Relaxed point defects in Ba3Mo2O9 (R-3c)

Each is one defect in a periodic cell, named by the atoms that it adds and removes. Nearby atoms may have rearranged, and its site needn't be the most stable one. Unless it was free, the lattice is the bulk crystal's, which may come from another functional.

One interstitial S atom (Ba12Mo8O36S, charge +2), loosely relaxed in r2SCAN:
57
Lattice="-5.0657 -8.774 0 -10.1313 0 0 0 -5.8493 -9.2916" pbc="T T T"
Mo -5.01 -8.698 -9.071
O -6.029 -9.937 -8.292
O -5.878 -7.291 -8.318
S -6.331 -12.054 -8.171
Ba -8.391 -8.826 -8.209
O -3.438 -8.805 -8.208
O -6.161 -13.659 -8.123
O -10.618 -12.913 -8.14
O -7.924 -11.823 -8.123
Ba -13.483 -11.662 -8.116
O -10.551 -10.506 -8.146
Ba -3.455 -5.923 -8.093
O -8.505 -5.839 -8.083
O -10.931 -7.407 -7.97
Mo -10.014 -6.085 -7.168
Mo -10.19 -11.707 -6.584
O -11.809 -11.699 -5.89
O -9.305 -10.325 -5.9
O -9.598 -4.571 -5.937
O -4.235 -4.311 -5.896
O -4.253 -10.153 -5.75
O -9.346 -7.218 -5.833
Ba -6.761 -5.911 -5.849
Ba -11.852 -8.728 -5.713
O -6.71 -8.742 -5.712
O -4.291 -7.334 -5.714
O -1.507 -5.997 -5.662
Ba -6.891 -11.636 -5.367
Mo -5.079 -8.769 -4.969
Mo -10.281 -5.793 -4.301
O -8.544 -5.731 -3.793
O -5.833 -4.251 -3.594
O -10.929 -10.205 -3.516
O -5.808 -10.04 -3.503
O -13.737 -8.726 -3.482
Ba -8.437 -8.719 -3.462
O -5.837 -7.451 -3.483
O -10.872 -7.246 -3.46
Ba -8.543 -2.816 -3.512
Ba -3.49 -5.877 -3.424
O -10.996 -4.427 -3.422
O -3.451 -2.855 -3.291
Mo -5.157 -2.855 -2.696
Mo -5.104 -8.722 -1.991
Ba -6.89 -5.696 -1.675
O -6.602 -2.845 -1.352
O -6.74 -8.797 -1.291
O -9.362 -1.381 -1.262
Ba -11.855 -8.831 -1.227
O -4.295 -7.34 -1.2
O -4.414 -4.174 -1.18
O -4.357 -1.575 -1.18
O -9.302 -7.228 -1.102
O -11.816 -5.851 -1.102
O -9.313 -4.478 -1.109
Ba -1.738 -2.832 -1.145
Mo -10.2 -5.863 -0.412

One interstitial S atom (Ba12Mo8O36S, charge +4), loosely relaxed in r2SCAN:
57
Lattice="-5.0657 -8.774 0 -10.1313 0 0 0 -5.8493 -9.2916" pbc="T T T"
Mo -4.904 -8.657 -9.151
S -6.61 -11.703 -8.519
O -3.465 -8.91 -8.153
Ba -8.403 -8.81 -8.236
O -5.978 -7.567 -8.227
O -10.652 -12.905 -8.118
Ba -13.464 -11.695 -8.108
O -10.628 -10.478 -8.132
O -11.085 -7 -8.09
O -8.534 -5.728 -8.145
O -8.051 -11.653 -8.013
O -5.948 -10.443 -7.972
Ba -3.359 -5.807 -8.047
O -5.986 -12.878 -7.801
Mo -9.964 -5.987 -7.137
Mo -10.205 -11.666 -6.56
O -9.369 -7.292 -6.064
O -11.808 -11.673 -5.852
O -9.328 -10.289 -5.863
Ba -6.696 -5.94 -5.935
O -4.23 -4.278 -5.9
Ba -11.887 -8.732 -5.769
O -4.248 -7.383 -5.776
O -9.472 -4.624 -5.835
O -4.251 -10.204 -5.708
O -6.7 -8.792 -5.734
O -1.474 -5.862 -5.699
Ba -6.859 -11.676 -5.362
Mo -5.075 -8.78 -4.993
Mo -10.314 -5.811 -4.279
O -8.573 -5.964 -3.903
O -5.86 -4.27 -3.692
O -5.79 -7.486 -3.563
O -10.945 -7.306 -3.555
O -5.825 -10.055 -3.472
O -13.724 -8.772 -3.476
Ba -8.439 -8.815 -3.538
Ba -3.471 -5.952 -3.456
Ba -8.551 -2.793 -3.517
O -10.907 -10.25 -3.387
O -10.942 -4.451 -3.362
O -3.461 -2.924 -3.203
Mo -5.186 -2.979 -2.712
Mo -5.083 -8.749 -1.997
Ba -6.984 -5.861 -2.008
O -6.727 -8.709 -1.292
O -6.529 -2.964 -1.265
Ba -11.879 -8.81 -1.228
O -4.299 -7.331 -1.243
O -9.35 -1.386 -1.215
O -9.316 -7.247 -1.062
O -11.805 -5.863 -1.12
O -9.291 -4.499 -1.082
O -4.446 -4.222 -1.13
Ba -1.638 -2.832 -1.133
O -4.265 -1.558 -0.992
Mo -10.211 -5.867 -0.392

One interstitial S atom (Ba12Mo8O36S, charge -1, atomic moments summing to 0.9 μB), loosely relaxed in r2SCAN:
57
Lattice="-5.0657 -8.774 0 -10.1313 0 0 0 -5.8493 -9.2916" pbc="T T T"
Mo -5.097 -8.848 -9.017
O -3.45 -8.766 -8.264
O -5.9 -10.216 -8.207
Ba -8.478 -8.767 -8.175
O -5.845 -7.414 -8.243
Ba -3.454 -5.875 -8.163
O -10.88 -12.94 -8.116
O -8.677 -11.64 -8.1
O -10.862 -10.35 -8.067
O -10.902 -7.24 -7.965
O -8.33 -6.076 -7.959
O -6.333 -13.288 -7.915
Ba -13.286 -11.468 -7.918
Mo -10.038 -5.785 -7.346
Mo -10.03 -11.63 -6.623
O -9.407 -4.484 -6
O -4.195 -4.294 -5.888
Ba -6.699 -11.68 -5.815
O -11.662 -11.649 -5.839
O -9.252 -10.22 -5.84
O -4.243 -10.126 -5.763
Ba -11.754 -8.667 -5.773
O -9.399 -7.073 -5.778
Ba -6.766 -5.816 -5.822
O -6.655 -8.658 -5.673
O -4.232 -7.283 -5.701
O -1.461 -5.862 -5.729
Mo -5.003 -8.722 -4.928
Mo -10.21 -5.854 -4.353
O -8.514 -5.75 -3.69
O -10.902 -4.358 -3.618
O -5.839 -10.011 -3.532
O -13.743 -8.773 -3.528
Ba -8.378 -8.722 -3.523
O -10.945 -7.205 -3.46
Ba -8.508 -2.803 -3.459
O -10.944 -10.215 -3.432
O -5.795 -7.374 -3.38
Ba -3.438 -5.852 -3.43
O -5.876 -4.232 -3.44
O -3.425 -2.887 -3.448
Mo -5.033 -2.832 -2.671
Mo -5.236 -8.797 -1.973
Ba -6.962 -5.614 -1.433
O -6.926 -9.067 -1.324
O -3.829 -7.447 -1.301
O -4.355 -4.194 -1.207
O -6.585 -2.92 -1.175
Ba -1.706 -2.929 -1.18
O -4.367 -1.645 -1.214
O -9.333 -1.465 -1.244
Ba -11.82 -8.88 -1.127
O -9.344 -7.221 -1.083
O -11.786 -5.767 -1.047
O -9.375 -4.433 -1.043
Mo -10.184 -5.859 -0.28
S -5.029 -7.339 -0.045

One interstitial S atom (Ba12Mo8O36S, charge +1, atomic moments summing to 0.8 μB), loosely relaxed in r2SCAN:
57
Lattice="-5.0657 -8.774 0 -10.1313 0 0 0 -5.8493 -9.2916" pbc="T T T"
Mo -5.121 -8.701 -8.909
O -5.907 -10.14 -8.202
O -3.49 -8.728 -8.159
O -5.942 -7.315 -8.152
Ba -3.387 -5.791 -8.158
O -5.905 -13.202 -8.07
O -10.917 -12.958 -8.099
O -8.665 -11.679 -8.088
Ba -8.509 -8.782 -8.123
O -10.935 -7.25 -8.051
O -10.92 -10.409 -8.001
O -8.508 -5.852 -8.032
Ba -13.433 -11.566 -7.664
Mo -10.147 -5.815 -7.314
Mo -10.067 -11.618 -6.606
Ba -6.818 -5.822 -5.858
O -4.215 -4.323 -5.938
Ba -6.688 -11.656 -5.842
O -9.259 -10.242 -5.812
Ba -11.751 -8.683 -5.781
O -4.225 -7.342 -5.816
O -9.382 -7.113 -5.788
O -1.463 -5.838 -5.842
O -9.368 -4.541 -5.816
O -11.646 -11.712 -5.74
O -6.668 -8.76 -5.665
O -4.288 -10.169 -5.638
Mo -5.028 -8.666 -4.941
Mo -10.094 -5.859 -4.342
Ba -3.33 -5.718 -3.883
O -10.95 -7.231 -3.571
O -8.481 -5.836 -3.551
O -10.927 -4.438 -3.622
O -13.758 -8.865 -3.496
Ba -8.427 -8.772 -3.506
O -5.774 -7.552 -3.47
Ba -8.466 -2.918 -3.499
O -10.977 -10.246 -3.403
O -5.889 -10.163 -3.436
O -3.472 -2.884 -3.365
O -5.865 -4.312 -3.342
Mo -5.107 -2.864 -2.628
Mo -5.198 -9.035 -2.071
Ba -11.867 -8.818 -1.181
O -6.762 -8.821 -1.236
O -4.22 -7.711 -1.168
Ba -7.049 -5.78 -1.181
O -9.382 -1.583 -1.247
O -9.39 -7.268 -1.059
S -4.192 -5.983 -1.147
O -11.795 -5.834 -1.104
O -4.27 -4.137 -1.112
Ba -1.782 -3.019 -1.086
O -6.548 -2.938 -1.133
O -4.383 -1.638 -1.12
O -9.429 -4.467 -0.956
Mo -10.248 -5.919 -0.242

One interstitial S atom (Ba12Mo8O36S, charge +3, atomic moments summing to 0.9 μB), loosely relaxed in r2SCAN:
57
Lattice="-5.0657 -8.774 0 -10.1313 0 0 0 -5.8493 -9.2916" pbc="T T T"
Mo -4.962 -8.693 -9.106
S -6.619 -11.726 -8.492
O -3.371 -8.938 -8.211
Ba -8.41 -8.803 -8.246
O -6.023 -7.531 -8.229
O -10.642 -12.913 -8.131
Ba -13.458 -11.663 -8.14
O -10.61 -10.485 -8.139
O -11.066 -6.99 -8.101
Ba -3.392 -5.885 -8.119
O -8.527 -5.714 -8.121
O -8.069 -11.685 -8.023
O -5.975 -10.485 -7.898
O -6.005 -12.911 -7.786
Mo -9.969 -5.978 -7.126
Mo -10.191 -11.686 -6.569
O -9.375 -7.289 -6.046
O -11.799 -11.683 -5.868
O -9.314 -10.305 -5.88
Ba -6.699 -5.924 -5.927
O -4.223 -4.302 -5.914
Ba -11.894 -8.742 -5.811
O -4.247 -7.382 -5.769
O -9.467 -4.612 -5.812
O -4.258 -10.197 -5.687
O -6.706 -8.781 -5.713
O -1.478 -5.873 -5.697
Ba -6.859 -11.68 -5.345
Mo -5.078 -8.77 -4.978
Mo -10.303 -5.818 -4.282
O -8.564 -5.981 -3.884
O -5.843 -4.232 -3.676
O -5.784 -7.473 -3.551
O -10.953 -7.304 -3.558
O -5.829 -10.045 -3.458
O -13.726 -8.771 -3.468
Ba -8.448 -8.815 -3.5
Ba -8.531 -2.793 -3.503
O -10.896 -10.232 -3.434
Ba -3.478 -5.916 -3.435
O -10.933 -4.458 -3.362
O -3.442 -2.908 -3.224
Mo -5.167 -2.931 -2.671
Mo -5.077 -8.749 -1.987
Ba -6.945 -5.812 -2.014
O -6.718 -8.684 -1.283
O -6.587 -2.914 -1.312
Ba -11.841 -8.835 -1.228
O -4.278 -7.339 -1.237
O -9.359 -1.389 -1.203
O -9.306 -7.237 -1.077
O -11.794 -5.856 -1.13
O -9.279 -4.496 -1.088
O -4.479 -4.262 -1.147
Ba -1.71 -2.829 -1.117
O -4.292 -1.568 -1.059
Mo -10.202 -5.861 -0.398

One interstitial B atom (BBa12Mo8O36, charge +3), loosely relaxed in r2SCAN:
57
Lattice="-5.0657 -8.774 0 -10.1313 0 0 0 -5.8493 -9.2916" pbc="T T T"
Mo -4.976 -8.773 -9.109
O -5.93 -10.498 -8.334
O -10.635 -10.476 -8.158
Ba -8.411 -8.864 -8.184
O -3.485 -8.939 -8.164
O -5.997 -7.614 -8.216
O -10.639 -12.917 -8.129
Ba -13.519 -11.699 -8.146
O -8.006 -11.691 -8.146
B -6.632 -11.695 -8.146
O -11.08 -7 -8.069
Ba -3.353 -5.758 -8.11
O -8.557 -5.689 -8.13
O -5.931 -12.889 -7.959
Mo -10.041 -5.855 -7.177
Mo -10.19 -11.67 -6.598
O -9.397 -7.14 -6.014
O -11.784 -11.661 -5.866
O -9.313 -10.283 -5.901
Ba -6.755 -5.899 -5.861
O -4.23 -4.272 -5.901
Ba -11.862 -8.701 -5.785
O -4.271 -7.372 -5.775
O -9.462 -4.54 -5.785
O -4.284 -10.185 -5.721
O -6.722 -8.796 -5.726
O -1.489 -5.795 -5.695
Ba -6.866 -11.705 -5.349
Mo -5.091 -8.766 -4.988
Mo -10.241 -5.788 -4.29
O -8.52 -5.883 -3.754
O -10.909 -7.291 -3.596
O -5.871 -4.316 -3.633
O -5.824 -10.068 -3.465
O -13.728 -8.774 -3.496
Ba -8.446 -8.777 -3.505
O -5.823 -7.482 -3.537
Ba -3.458 -5.942 -3.465
Ba -8.521 -2.83 -3.528
O -10.913 -10.259 -3.4
O -10.937 -4.46 -3.359
O -3.457 -2.887 -3.252
Mo -5.173 -2.986 -2.704
Mo -5.086 -8.783 -2.011
Ba -6.867 -5.848 -1.65
O -6.722 -8.751 -1.281
O -4.286 -7.362 -1.275
O -6.555 -2.975 -1.295
Ba -11.854 -8.846 -1.215
O -4.396 -4.238 -1.215
O -9.342 -1.406 -1.22
O -9.316 -7.264 -1.092
O -11.786 -5.887 -1.129
O -9.296 -4.503 -1.103
Ba -1.695 -2.867 -1.135
O -4.329 -1.641 -0.992
Mo -10.192 -5.875 -0.398

One interstitial B atom (BBa12Mo8O36, charge +1), loosely relaxed in r2SCAN:
57
Lattice="-5.0657 -8.774 0 -10.1313 0 0 0 -5.8493 -9.2916" pbc="T T T"
Mo -5.039 -8.86 -8.971
O -5.77 -13.372 -8.237
O -5.868 -10.26 -8.208
Ba -8.406 -8.936 -8.235
O -3.425 -8.862 -8.185
O -5.821 -7.428 -8.236
O -10.883 -13.026 -8.142
Ba -13.444 -11.74 -8.111
O -8.643 -11.734 -8.117
O -10.86 -10.45 -8.146
O -8.472 -5.982 -8.064
Ba -3.403 -5.838 -8.082
O -10.95 -7.311 -8.001
Mo -9.961 -6.131 -7.101
Mo -10.092 -11.658 -6.66
O -11.744 -11.689 -5.919
Ba -6.717 -11.656 -5.852
O -9.31 -10.26 -5.881
Ba -6.674 -5.822 -5.858
O -9.393 -4.62 -5.863
O -4.238 -4.307 -5.893
Ba -11.912 -8.791 -5.758
O -6.753 -8.7 -5.754
O -9.344 -7.273 -5.819
O -1.424 -5.821 -5.788
O -4.231 -7.303 -5.733
O -4.295 -10.181 -5.441
Mo -5.142 -8.659 -4.905
Mo -10.224 -5.721 -4.281
O -8.528 -5.793 -3.671
O -10.934 -7.183 -3.581
Ba -8.456 -8.703 -3.492
O -5.834 -7.397 -3.493
O -10.95 -4.336 -3.486
Ba -8.303 -2.976 -3.545
O -10.912 -10.252 -3.398
Ba -3.452 -5.838 -3.417
O -5.845 -4.272 -3.412
O -3.421 -2.945 -3.448
O -6.17 -10.109 -3.317
O -13.485 -8.573 -3.316
Mo -4.992 -2.864 -2.631
Mo -4.962 -8.986 -2.414
Ba -6.863 -5.657 -1.38
O -9.274 -1.567 -1.432
O -4.309 -4.234 -1.169
O -6.531 -2.939 -1.152
O -4.267 -1.675 -1.173
Ba -11.817 -8.885 -1.115
O -9.324 -7.308 -1.089
O -11.798 -5.915 -1.093
O -9.347 -4.535 -1.088
Ba -1.696 -2.92 -1.104
O -6.505 -8.599 -0.984
O -4.483 -7.461 -0.99
Mo -10.182 -5.936 -0.314
B -5.566 -7.899 -0.25

One interstitial B atom (BBa12Mo8O36, charge -1), loosely relaxed in r2SCAN:
57
Lattice="-5.0657 -8.774 0 -10.1313 0 0 0 -5.8493 -9.2916" pbc="T T T"
Mo -5.051 -8.838 -8.966
O -5.83 -13.266 -8.298
O -10.897 -12.976 -8.175
O -5.906 -10.202 -8.186
O -3.44 -8.852 -8.181
O -5.808 -7.379 -8.244
Ba -13.467 -11.754 -8.102
O -8.661 -11.706 -8.094
O -10.86 -10.401 -8.124
Ba -8.456 -8.777 -8.124
O -8.474 -5.873 -7.979
Ba -3.368 -5.807 -8.046
O -11.035 -7.281 -7.884
Mo -10.061 -5.984 -7
Mo -10.083 -11.609 -6.66
O -11.743 -11.626 -5.927
Ba -6.742 -5.77 -5.879
O -1.612 -5.589 -5.853
O -9.355 -4.37 -5.907
O -4.31 -4.292 -5.891
Ba -6.679 -11.635 -5.772
O -9.286 -10.245 -5.837
Ba -11.9 -8.762 -5.767
O -6.733 -8.656 -5.77
O -9.252 -7.288 -5.801
O -4.21 -7.243 -5.746
O -4.264 -10.096 -5.407
Mo -5.136 -8.579 -4.909
Mo -10.138 -5.776 -4.493
O -10.979 -7.17 -3.695
O -8.454 -5.739 -3.663
O -10.866 -4.331 -3.581
Ba -8.373 -3.026 -3.57
Ba -8.472 -8.618 -3.513
O -5.821 -7.354 -3.501
Ba -3.316 -5.757 -3.505
O -10.911 -10.202 -3.394
O -5.836 -4.223 -3.402
O -3.417 -2.909 -3.428
O -6.172 -10.059 -3.32
O -13.473 -8.495 -3.288
Mo -5.002 -2.811 -2.625
Mo -4.944 -8.953 -2.426
O -9.261 -1.547 -1.454
Ba -6.864 -5.617 -1.39
O -4.324 -4.199 -1.152
O -6.527 -2.888 -1.151
O -4.257 -1.637 -1.174
Ba -11.856 -8.844 -1.081
O -9.315 -7.257 -1.104
O -11.789 -5.841 -1.104
Ba -1.67 -2.892 -1.115
O -6.486 -8.591 -1.007
O -4.471 -7.456 -1.001
O -9.325 -4.475 -1.019
B -5.568 -7.873 -0.259
Mo -10.178 -5.897 -0.317

One interstitial B atom (BBa12Mo8O36, atomic moments summing to 0.9 μB), loosely relaxed in r2SCAN:
57
Lattice="-5.0657 -8.774 0 -10.1313 0 0 0 -5.8493 -9.2916" pbc="T T T"
Mo -5.053 -8.824 -8.963
O -5.829 -13.259 -8.334
O -5.891 -10.205 -8.188
O -3.44 -8.825 -8.181
O -5.822 -7.376 -8.236
O -10.878 -12.974 -8.149
Ba -13.454 -11.705 -8.091
O -8.648 -11.68 -8.084
O -10.864 -10.401 -8.117
Ba -8.44 -8.817 -8.147
Ba -3.403 -5.803 -8.072
O -11.04 -7.28 -7.979
O -8.428 -5.836 -8.032
Mo -10.018 -6.019 -7.166
Mo -10.081 -11.616 -6.642
O -11.739 -11.648 -5.914
Ba -6.743 -5.776 -5.866
O -4.254 -4.282 -5.883
Ba -6.691 -11.646 -5.832
O -9.301 -10.232 -5.839
Ba -11.868 -8.71 -5.763
O -6.745 -8.675 -5.781
O -4.219 -7.251 -5.758
O -9.35 -7.205 -5.794
O -1.469 -5.746 -5.783
O -9.38 -4.512 -5.84
O -4.271 -10.127 -5.462
Mo -5.133 -8.604 -4.951
Mo -10.178 -5.721 -4.335
O -10.923 -7.15 -3.572
O -8.501 -5.767 -3.631
Ba -8.314 -2.964 -3.572
Ba -8.455 -8.645 -3.515
O -5.827 -7.371 -3.535
Ba -3.416 -5.781 -3.45
O -10.912 -4.329 -3.512
O -10.91 -10.21 -3.395
O -5.843 -4.23 -3.392
O -3.417 -2.907 -3.428
O -6.147 -10.093 -3.335
O -13.464 -8.528 -3.32
Mo -4.996 -2.815 -2.621
Mo -4.95 -8.95 -2.456
O -9.258 -1.521 -1.452
Ba -6.881 -5.595 -1.344
O -4.318 -4.188 -1.153
O -4.264 -1.624 -1.169
Ba -11.844 -8.835 -1.095
O -9.315 -7.24 -1.079
O -11.799 -5.85 -1.089
O -6.53 -2.887 -1.146
Ba -1.678 -2.863 -1.092
O -6.5 -8.571 -1.044
O -4.483 -7.422 -1.043
O -9.345 -4.466 -1.035
B -5.576 -7.85 -0.309
Mo -10.19 -5.883 -0.3

One interstitial B atom (BBa12Mo8O36, charge +2, atomic moments summing to 0.9 μB), loosely relaxed in r2SCAN:
57
Lattice="-5.0657 -8.774 0 -10.1313 0 0 0 -5.8493 -9.2916" pbc="T T T"
Mo -5.047 -8.86 -8.977
O -5.783 -13.357 -8.222
O -5.876 -10.259 -8.215
Ba -8.417 -8.933 -8.237
O -3.434 -8.87 -8.188
O -5.822 -7.43 -8.227
O -10.881 -13.025 -8.147
Ba -13.442 -11.74 -8.12
O -8.644 -11.733 -8.118
O -10.861 -10.445 -8.142
O -8.48 -5.968 -8.067
Ba -3.399 -5.839 -8.104
O -10.951 -7.301 -8.005
Mo -9.96 -6.132 -7.094
Mo -10.084 -11.659 -6.664
O -11.74 -11.688 -5.921
Ba -6.712 -11.703 -5.887
O -9.3 -10.265 -5.878
Ba -6.702 -5.765 -5.874
O -9.391 -4.618 -5.859
O -4.242 -4.317 -5.898
Ba -11.881 -8.806 -5.784
O -6.73 -8.719 -5.8
O -9.335 -7.278 -5.818
O -4.232 -7.327 -5.77
O -1.42 -5.825 -5.785
O -4.311 -10.141 -5.441
Mo -5.165 -8.621 -4.969
Mo -10.223 -5.728 -4.276
O -8.523 -5.796 -3.671
O -10.938 -7.192 -3.581
Ba -8.31 -2.975 -3.551
Ba -8.468 -8.704 -3.475
O -5.8 -7.46 -3.523
O -10.951 -4.344 -3.482
O -10.921 -10.253 -3.402
Ba -3.439 -5.824 -3.396
O -5.843 -4.275 -3.416
O -3.416 -2.928 -3.444
O -6.089 -10.083 -3.31
O -13.544 -8.619 -3.303
Mo -4.996 -2.861 -2.637
Mo -4.942 -9.018 -2.327
Ba -6.877 -5.642 -1.373
O -9.279 -1.553 -1.34
O -4.311 -4.232 -1.178
O -6.534 -2.934 -1.158
O -4.275 -1.668 -1.176
Ba -11.778 -8.882 -1.094
O -9.321 -7.3 -1.093
O -11.799 -5.91 -1.094
O -9.352 -4.526 -1.085
Ba -1.722 -2.954 -1.089
O -6.499 -8.595 -0.978
O -4.492 -7.46 -0.984
Mo -10.182 -5.93 -0.314
B -5.578 -7.88 -0.228

One interstitial P atom (Ba12Mo8O36P, charge -3), loosely relaxed in r2SCAN:
57
Lattice="-5.0657 -8.774 0 -10.1313 0 0 0 -5.8493 -9.2916" pbc="T T T"
Mo -5.22 -8.723 -9.041
P -14.491 -13.347 -8.839
O -3.529 -8.612 -8.407
O -8.737 -5.938 -8.356
O -5.88 -13.442 -8.335
O -5.968 -7.303 -8.254
O -5.834 -10.17 -8.185
O -10.869 -12.943 -8.057
O -8.57 -11.776 -8.06
O -10.728 -10.388 -8.066
Ba -8.569 -8.731 -8.145
Ba -3.338 -5.885 -8.095
O -11.071 -7.477 -7.776
Ba -13.2 -11.065 -7.687
Mo -10.279 -6.072 -6.788
Mo -9.951 -11.675 -6.605
O -9.302 -4.437 -5.853
Ba -6.595 -11.663 -5.803
O -11.565 -11.631 -5.785
O -9.155 -10.267 -5.833
O -4.178 -7.322 -5.752
O -9.034 -7.236 -5.804
Ba -6.748 -5.814 -5.795
O -1.738 -5.557 -5.763
O -4.206 -4.347 -5.823
O -6.637 -8.667 -5.746
O -4.083 -10.114 -5.509
Ba -11.781 -8.701 -5.535
Mo -5.059 -8.691 -4.844
Mo -10.123 -5.851 -4.44
O -6.01 -10.23 -3.6
Ba -8.452 -8.688 -3.558
O -10.918 -7.292 -3.53
O -5.762 -7.301 -3.502
O -8.415 -5.859 -3.549
Ba -3.316 -5.845 -3.512
O -10.947 -4.384 -3.523
Ba -8.465 -3.105 -3.49
O -3.447 -2.914 -3.502
O -10.997 -10.316 -3.407
O -13.573 -8.579 -3.365
O -5.9 -4.31 -3.421
Mo -5.017 -2.925 -2.677
Mo -5.169 -8.979 -2.352
O -6.787 -8.78 -1.47
O -9.373 -1.562 -1.457
Ba -11.831 -8.803 -1.309
Ba -6.822 -5.885 -1.317
Ba -1.713 -2.947 -1.269
O -4.422 -1.605 -1.269
O -4.363 -4.171 -1.244
O -4.366 -7.505 -1.12
O -6.617 -2.943 -1.14
O -9.378 -7.308 -1.012
O -11.801 -5.82 -1.011
O -9.298 -4.523 -0.987
Mo -10.186 -5.905 -0.25

One interstitial P atom (Ba12Mo8O36P, charge -1), loosely relaxed in r2SCAN:
57
Lattice="-5.0657 -8.774 0 -10.1313 0 0 0 -5.8493 -9.2916" pbc="T T T"
Mo -5.082 -8.824 -8.973
Mo -10.196 -5.786 -8.748
O -10.909 -7.412 -8.335
O -5.861 -7.368 -8.272
O -8.427 -5.952 -8.327
O -6.001 -13.045 -8.246
O -3.455 -8.778 -8.2
O -10.904 -13.03 -8.062
Ba -13.465 -11.67 -8.131
O -8.645 -11.669 -8.052
O -10.932 -10.433 -8.051
O -5.895 -10.177 -8.144
Ba -8.453 -8.8 -8.096
Ba -3.476 -5.862 -8.072
Mo -10.173 -11.664 -6.558
P -10.171 -5.829 -6.307
O -1.527 -5.823 -5.856
O -9.412 -4.549 -5.866
O -4.259 -4.293 -5.855
O -11.804 -11.721 -5.841
Ba -6.721 -11.71 -5.761
O -9.38 -10.247 -5.824
O -6.754 -8.655 -5.759
O -4.33 -7.286 -5.755
O -9.443 -7.116 -5.846
Ba -6.826 -5.92 -5.836
Ba -11.879 -8.651 -5.74
O -4.28 -10.201 -5.586
Mo -5.107 -8.743 -4.886
Ba -8.453 -8.702 -3.558
Ba -8.431 -3.065 -3.58
O -6.126 -10.084 -3.512
O -13.561 -8.557 -3.524
O -5.88 -7.377 -3.454
Ba -3.416 -5.841 -3.53
O -10.99 -10.296 -3.443
O -10.967 -7.273 -3.356
O -10.96 -4.397 -3.35
O -5.885 -4.315 -3.386
O -3.486 -2.962 -3.436
O -8.514 -5.85 -3.334
Mo -10.175 -5.845 -2.577
Mo -5.082 -2.882 -2.629
Mo -5.025 -8.879 -2.366
O -9.266 -1.508 -1.509
Ba -11.837 -8.844 -1.202
Ba -6.682 -5.857 -1.206
O -6.546 -2.947 -1.152
Ba -1.775 -2.888 -1.201
O -4.32 -1.658 -1.212
O -6.541 -8.818 -1.061
O -4.323 -7.522 -1.073
O -9.317 -7.33 -1.073
O -11.794 -5.836 -1.117
O -9.305 -4.431 -1.074
O -4.335 -4.231 -1.125
Mo -10.116 -5.88 -0.11

One interstitial P atom (Ba12Mo8O36P, charge +1), loosely relaxed in r2SCAN:
57
Lattice="-5.0657 -8.774 0 -10.1313 0 0 0 -5.8493 -9.2916" pbc="T T T"
Mo -5.077 -8.788 -8.989
Mo -10.145 -5.853 -8.664
O -5.971 -13.117 -8.282
O -11.006 -7.381 -8.275
O -8.394 -5.829 -8.27
O -5.899 -10.171 -8.197
O -3.465 -8.784 -8.2
O -5.878 -7.379 -8.214
O -10.894 -13.007 -8.064
Ba -13.46 -11.654 -8.137
O -8.619 -11.679 -8.086
O -10.918 -10.419 -8.05
Ba -8.437 -8.845 -8.117
Ba -3.469 -5.838 -8.116
Mo -10.179 -11.691 -6.565
P -10.154 -5.848 -6.241
O -4.26 -4.327 -5.867
Ba -6.756 -11.792 -5.771
O -11.795 -11.72 -5.818
O -9.35 -10.281 -5.848
O -4.289 -10.199 -5.773
O -6.727 -8.75 -5.766
Ba -11.78 -8.693 -5.752
O -4.251 -7.361 -5.776
O -9.406 -7.132 -5.814
O -1.513 -5.851 -5.831
Ba -6.871 -5.828 -5.76
O -9.41 -4.559 -5.821
Mo -5.084 -8.77 -5.093
O -13.736 -8.789 -3.553
O -5.848 -10.055 -3.542
Ba -8.499 -8.742 -3.516
O -5.822 -7.477 -3.547
Ba -3.367 -5.829 -3.514
Ba -8.491 -2.97 -3.513
O -10.981 -10.292 -3.43
O -11.008 -7.275 -3.353
O -10.985 -4.408 -3.356
O -5.883 -4.331 -3.419
O -3.473 -2.91 -3.424
O -8.513 -5.853 -3.324
Mo -10.176 -5.848 -2.58
Mo -5.094 -2.909 -2.647
Mo -5.094 -8.778 -2.248
Ba -11.782 -8.842 -1.166
O -6.617 -8.795 -1.189
O -4.337 -7.44 -1.197
Ba -6.729 -5.759 -1.172
O -4.348 -4.216 -1.165
O -6.57 -2.922 -1.176
Ba -1.801 -2.948 -1.168
O -4.339 -1.647 -1.181
O -9.368 -1.309 -1.187
O -9.323 -7.319 -1.091
O -11.793 -5.841 -1.116
O -9.333 -4.382 -1.088
Mo -10.105 -5.858 -0.115

One interstitial P atom (Ba12Mo8O36P, charge +3), loosely relaxed in r2SCAN:
57
Lattice="-5.0657 -8.774 0 -10.1313 0 0 0 -5.8493 -9.2916" pbc="T T T"
Mo -9.917 -11.69 -9.236
Mo -5.078 -8.802 -8.989
Mo -10.151 -5.861 -8.675
O -5.944 -13.109 -8.298
O -11.01 -7.392 -8.282
O -8.394 -5.827 -8.276
O -5.914 -10.174 -8.202
O -3.457 -8.806 -8.208
O -5.858 -7.374 -8.216
Ba -13.498 -11.665 -8.149
O -8.516 -11.696 -8.081
Ba -8.388 -8.744 -8.057
Ba -3.437 -5.946 -8.057
O -10.843 -12.949 -8.033
O -10.858 -10.467 -8.029
Mo -10.268 -11.71 -6.447
P -10.162 -5.854 -6.261
O -9.375 -10.303 -5.85
O -4.296 -4.342 -5.856
Ba -6.744 -11.787 -5.805
O -4.295 -10.208 -5.81
O -6.752 -8.766 -5.773
Ba -11.821 -8.681 -5.777
O -4.287 -7.375 -5.754
O -9.419 -7.141 -5.811
O -1.526 -5.857 -5.842
O -9.419 -4.571 -5.814
O -11.865 -11.718 -5.736
Ba -6.908 -5.877 -5.73
Mo -5.108 -8.813 -5.097
O -5.831 -10.049 -3.562
O -13.736 -8.783 -3.562
Ba -3.501 -5.814 -3.575
Ba -8.454 -8.795 -3.518
O -5.852 -7.469 -3.529
Ba -8.48 -2.913 -3.487
O -10.977 -10.266 -3.426
O -11.031 -7.274 -3.447
O -11.008 -4.413 -3.435
O -5.899 -4.305 -3.418
O -3.481 -2.91 -3.431
O -8.606 -5.857 -3.265
Mo -10.303 -5.854 -2.729
Mo -5.097 -2.883 -2.638
Mo -5.063 -8.741 -2.251
O -6.591 -8.768 -1.18
O -4.281 -7.418 -1.225
O -11.561 -5.839 -1.183
Ba -6.659 -5.759 -1.215
O -4.335 -4.213 -1.165
O -6.569 -2.918 -1.169
Ba -1.813 -2.924 -1.173
O -4.332 -1.634 -1.184
O -9.375 -1.307 -1.191
Ba -11.779 -8.847 -1.146
O -9.385 -7.193 -1.092
O -9.37 -4.49 -1.077
